Relaxed structures: P63/mmc Ti2AlC(0001) on R-3m CsICl2(11-20)

16 cells of Ti2AlC(0001) on 3 of CsICl2(11-20), with [1-100] along [1-100]; the film is strained by +2.2% and +0.3% in the plane and −0.6% along its normal. The learned potential PET-MAD placed the film on the substrate, for up to three pairs of terminations. DFT then relaxed up to 6 Å on each side of the interface, with the rest of the substrate held and the rest of the film rigid, and the same atoms of each slab alone.

The interface (32 Al, 32 C, 36 Cl, 18 Cs, 18 I and 64 Ti atoms), relaxed in r2SCAN+rVV10:
200
Lattice="-7.1444 8.1012 0 -9.1862 -8.1012 0 0 0 44.8" pbc="T T F"
Cl -10.083 -6.315 7.096
Cl -10.002 -1.8 7.099
Cl -4.559 -1.8 7.099
I -13.617 -0.004 7.053
I -8.173 -0.004 7.053
I -2.73 -0.004 7.053
Cl -11.784 1.787 7.096
Cl -6.341 1.787 7.096
Cl -6.26 6.301 7.099
Cs -7.317 -4.053 7.404
Cs -9.018 4.049 7.404
Cs -3.574 4.049 7.404
Cs -10.897 -0.004 10.288
Cs -5.453 -0.004 10.288
Cs -0.01 -0.004 10.288
I -10.042 -4.054 10.385
I -4.598 -4.054 10.385
Cl -13.585 -2.345 10.379
Cl -8.142 -2.345 10.379
Cl -2.698 -2.345 10.379
Cl -13.643 2.339 10.384
Cl -8.199 2.339 10.384
Cl -2.756 2.339 10.384
I -6.299 4.047 10.385
Cl -9.994 -6.413 13.498
Cs -7.315 -4.051 13.498
Cl -10.079 -1.688 13.498
Cl -4.636 -1.688 13.498
I -13.609 0 13.498
I -8.165 0 13.498
I -2.722 0 13.498
Cl -11.695 1.688 13.498
Cl -6.251 1.688 13.498
Cs -9.016 4.051 13.498
Cs -3.572 4.051 13.498
Cl -6.336 6.413 13.498
Cl -6.507 -5.738 16.616
I -10.037 -4.051 16.616
I -4.593 -4.051 16.616
Cl -13.566 -2.363 16.616
Cl -8.123 -2.363 16.616
Cl -2.679 -2.363 16.616
Cs -10.887 0 16.616
Cs -5.444 0 16.616
Cs 0 0 16.616
Cl -8.208 2.363 16.616
Cl -2.764 2.363 16.616
I -6.294 4.051 16.616
Cl -10.161 -6.46 19.531
I -8.057 -0.02 19.637
Cs -12.637 -3.943 19.668
Cs -7.452 -3.815 19.694
Cs -8.8 3.812 19.699
I -2.752 -0.179 19.789
Cl -6.202 6.517 19.751
I -13.58 0.194 19.883
Cl -4.425 -2.075 20.149
Cl -11.813 2.047 20.073
Cl -6.047 3.28 21.379
Cl -10.047 -3.505 21.706
Cs -10.476 -0.267 22.378
Cs -9.333 -7.789 22.475
Cs -5.544 0.32 22.509
I -11.877 3.914 24.177
Cl -7.77 -1.615 24.258
Cl -2.592 -1.16 24.281
Cl -13.478 0.435 24.272
Cl -8.378 1.861 24.283
Cl -3.11 2.302 24.285
I -6.333 5.022 24.256
Cl -11.752 -2.621 24.629
I -8.75 -4.892 24.727
Al -9.398 -6.944 26.538
Al -10.23 -3.159 26.471
Al -4.79 -2.411 26.516
Al -7.627 -1.464 26.466
Al -2.375 -0.624 26.451
Al -13.433 0.524 26.501
Al -8.198 1.554 26.474
Al -3.089 2.354 26.478
Al -11.199 2.523 26.543
Al -6.698 6.556 26.533
Al -6.694 -4.5 26.553
Al -12.902 -2.417 26.606
Al -10.608 -0.33 26.632
Al -5.43 0.488 26.578
Al -6.028 3.518 26.569
Al -8.842 4.555 26.676
Ti -9.396 -1.809 28.638
Ti -8.766 -4.889 28.668
Ti -11.691 -3.881 28.683
Ti -6.473 -2.836 28.65
Ti -12.305 -0.809 28.689
Ti -4.156 -0.804 28.66
Ti -15.238 0.185 28.679
Ti -7.111 0.195 28.676
Ti -10.005 1.228 28.692
Ti -1.868 1.176 28.659
Ti -12.962 2.208 28.665
Ti -4.811 2.195 28.665
Ti -7.726 3.216 28.697
Ti -10.682 4.249 28.683
Ti -5.454 5.25 28.716
Ti -8.367 6.27 28.697
C -7.573 -6.216 29.826
C -10.492 -5.224 29.811
C -5.278 -4.191 29.829
C -8.211 -3.186 29.813
C -11.128 -2.17 29.828
C -2.977 -2.163 29.843
C -14.065 -1.152 29.841
C -5.913 -1.151 29.833
C -0.67 -0.146 29.842
C -3.617 0.86 29.839
C -4.249 3.894 29.822
C -8.845 -0.139 29.851
C -11.765 0.874 29.851
C -6.543 1.869 29.852
C -9.478 2.901 29.853
C -7.182 4.915 29.864
Ti -9.947 -3.518 30.945
Ti -9.313 -6.557 30.96
Ti -7.021 -4.525 30.953
Ti -12.876 -2.512 30.956
Ti -4.725 -2.503 30.955
Ti -7.66 -1.501 30.958
Ti -10.585 -0.483 30.974
Ti -2.423 -0.478 30.97
Ti -13.517 0.54 30.969
Ti -5.357 0.523 30.972
Ti -8.287 1.547 30.984
Ti -11.229 2.564 30.967
Ti -3.056 2.553 30.954
Ti -5.987 3.564 30.973
Ti -8.933 4.586 30.979
Ti -6.627 6.612 30.975
Al -8.768 -4.858 33.231
Al -11.702 -3.845 33.231
Al -6.471 -2.833 33.231
Al -9.405 -1.82 33.231
Al -12.34 -0.807 33.231
Al -4.174 -0.807 33.231
Al -15.274 0.205 33.231
Al -7.109 0.205 33.231
Al -10.043 1.218 33.231
Al -1.878 1.218 33.231
Al -12.977 2.231 33.231
Al -4.812 2.231 33.231
Al -7.747 3.243 33.231
Al -10.681 4.256 33.231
Al -5.45 5.269 33.231
Al -8.384 6.281 33.231
Ti -9.316 -6.551 35.479
Ti -7.02 -4.526 35.479
Ti -9.954 -3.513 35.479
Ti -12.889 -2.501 35.479
Ti -4.723 -2.501 35.479
Ti -7.658 -1.488 35.479
Ti -10.592 -0.475 35.479
Ti -2.427 -0.475 35.479
Ti -13.526 0.537 35.479
Ti -5.361 0.537 35.479
Ti -8.295 1.55 35.479
Ti -11.23 2.563 35.479
Ti -3.064 2.563 35.479
Ti -5.999 3.575 35.479
Ti -8.933 4.588 35.479
Ti -6.637 6.613 35.479
C -7.572 -6.215 36.619
C -10.506 -5.202 36.619
C -5.275 -4.19 36.619
C -8.21 -3.177 36.619
C -11.144 -2.165 36.619
C -2.979 -2.164 36.619
C -14.078 -1.152 36.619
C -5.913 -1.152 36.619
C -8.847 -0.139 36.619
C -0.682 -0.139 36.619
C -11.782 0.873 36.619
C -3.617 0.873 36.619
C -6.551 1.886 36.619
C -9.485 2.899 36.619
C -4.254 3.911 36.619
C -7.189 4.924 36.619
Ti -8.762 -4.867 37.747
Ti -11.696 -3.854 37.747
Ti -6.465 -2.841 37.747
Ti -9.4 -1.829 37.747
Ti -12.334 -0.816 37.747
Ti -4.169 -0.816 37.747
Ti -15.269 0.196 37.747
Ti -7.103 0.196 37.747
Ti -10.038 1.209 37.747
Ti -1.872 1.209 37.747
Ti -12.972 2.222 37.747
Ti -4.807 2.222 37.747
Ti -7.741 3.234 37.747
Ti -10.675 4.247 37.747
Ti -5.445 5.26 37.747
Ti -8.379 6.272 37.747

The strained slab of P63/mmc Ti2AlC(0001) alone (32 Al, 32 C and 64 Ti atoms), relaxed in r2SCAN+rVV10:
128
Lattice="-7.1444 8.1012 0 -9.1862 -8.1012 0 0 0 25.6" pbc="T T F"
Al -9.298 -6.528 7.162
Al -7.002 -4.502 7.162
Al -9.936 -3.489 7.162
Al -12.87 -2.477 7.162
Al -4.705 -2.477 7.163
Al -7.639 -1.465 7.162
Al -10.573 -0.452 7.162
Al -2.408 -0.452 7.162
Al -13.508 0.56 7.162
Al -5.343 0.561 7.162
Al -8.277 1.574 7.162
Al -11.212 2.586 7.162
Al -3.046 2.586 7.162
Al -5.981 3.598 7.162
Al -8.915 4.611 7.162
Al -6.619 6.637 7.162
Ti -8.75 -4.836 9.37
Ti -11.685 -3.823 9.371
Ti -6.454 -2.811 9.371
Ti -9.388 -1.798 9.371
Ti -12.322 -0.785 9.371
Ti -4.157 -0.785 9.37
Ti -15.257 0.227 9.371
Ti -7.091 0.227 9.371
Ti -10.026 1.24 9.371
Ti -1.86 1.24 9.371
Ti -12.96 2.253 9.371
Ti -4.795 2.253 9.371
Ti -7.729 3.265 9.371
Ti -10.664 4.278 9.371
Ti -5.433 5.291 9.371
Ti -8.367 6.303 9.37
C -7.56 -6.185 10.525
C -10.495 -5.172 10.525
C -5.264 -4.16 10.525
C -8.198 -3.147 10.525
C -11.133 -2.134 10.525
C -2.967 -2.134 10.525
C -14.067 -1.122 10.525
C -5.902 -1.122 10.525
C -8.836 -0.109 10.525
C -0.671 -0.109 10.525
C -11.771 0.904 10.525
C -3.605 0.904 10.525
C -6.54 1.916 10.525
C -9.474 2.929 10.525
C -4.243 3.942 10.525
C -7.177 4.954 10.525
Ti -9.306 -6.52 11.649
Ti -7.01 -4.495 11.649
Ti -9.944 -3.482 11.649
Ti -12.879 -2.47 11.649
Ti -4.713 -2.47 11.649
Ti -7.648 -1.457 11.649
Ti -10.582 -0.444 11.649
Ti -2.417 -0.444 11.649
Ti -13.516 0.568 11.649
Ti -5.351 0.568 11.649
Ti -8.286 1.581 11.649
Ti -11.22 2.594 11.649
Ti -3.055 2.594 11.649
Ti -5.989 3.606 11.649
Ti -8.923 4.619 11.649
Ti -6.627 6.644 11.649
Al -8.761 -4.826 13.915
Al -11.696 -3.813 13.915
Al -6.465 -2.8 13.915
Al -9.399 -1.788 13.915
Al -12.334 -0.775 13.915
Al -4.168 -0.775 13.915
Al -15.268 0.238 13.915
Al -7.102 0.238 13.915
Al -10.037 1.25 13.915
Al -1.872 1.25 13.915
Al -12.971 2.263 13.915
Al -4.806 2.263 13.915
Al -7.74 3.276 13.915
Al -10.675 4.288 13.915
Al -5.444 5.301 13.915
Al -8.378 6.314 13.915
Ti -9.31 -6.519 16.163
Ti -7.014 -4.494 16.163
Ti -9.948 -3.481 16.163
Ti -12.882 -2.468 16.163
Ti -4.717 -2.469 16.163
Ti -7.651 -1.456 16.163
Ti -10.586 -0.443 16.163
Ti -2.42 -0.443 16.163
Ti -13.52 0.569 16.163
Ti -5.355 0.57 16.163
Ti -8.289 1.582 16.163
Ti -11.224 2.595 16.163
Ti -3.058 2.595 16.163
Ti -5.993 3.607 16.163
Ti -8.927 4.62 16.163
Ti -6.63 6.645 16.163
C -7.566 -6.183 17.302
C -10.5 -5.17 17.302
C -5.269 -4.158 17.302
C -8.203 -3.145 17.302
C -11.138 -2.132 17.302
C -2.973 -2.132 17.302
C -14.072 -1.12 17.302
C -5.907 -1.12 17.302
C -8.841 -0.107 17.302
C -0.676 -0.107 17.302
C -11.776 0.906 17.302
C -3.61 0.906 17.302
C -6.545 1.918 17.302
C -9.479 2.931 17.302
C -4.248 3.944 17.302
C -7.183 4.956 17.302
Ti -8.756 -4.835 18.431
Ti -11.69 -3.822 18.431
Ti -6.459 -2.809 18.431
Ti -9.394 -1.797 18.431
Ti -12.328 -0.784 18.431
Ti -4.163 -0.784 18.431
Ti -15.262 0.229 18.431
Ti -7.097 0.229 18.431
Ti -10.031 1.241 18.431
Ti -1.866 1.241 18.431
Ti -12.966 2.254 18.431
Ti -4.801 2.254 18.431
Ti -7.735 3.267 18.431
Ti -10.669 4.279 18.431
Ti -5.438 5.292 18.431
Ti -8.373 6.305 18.431
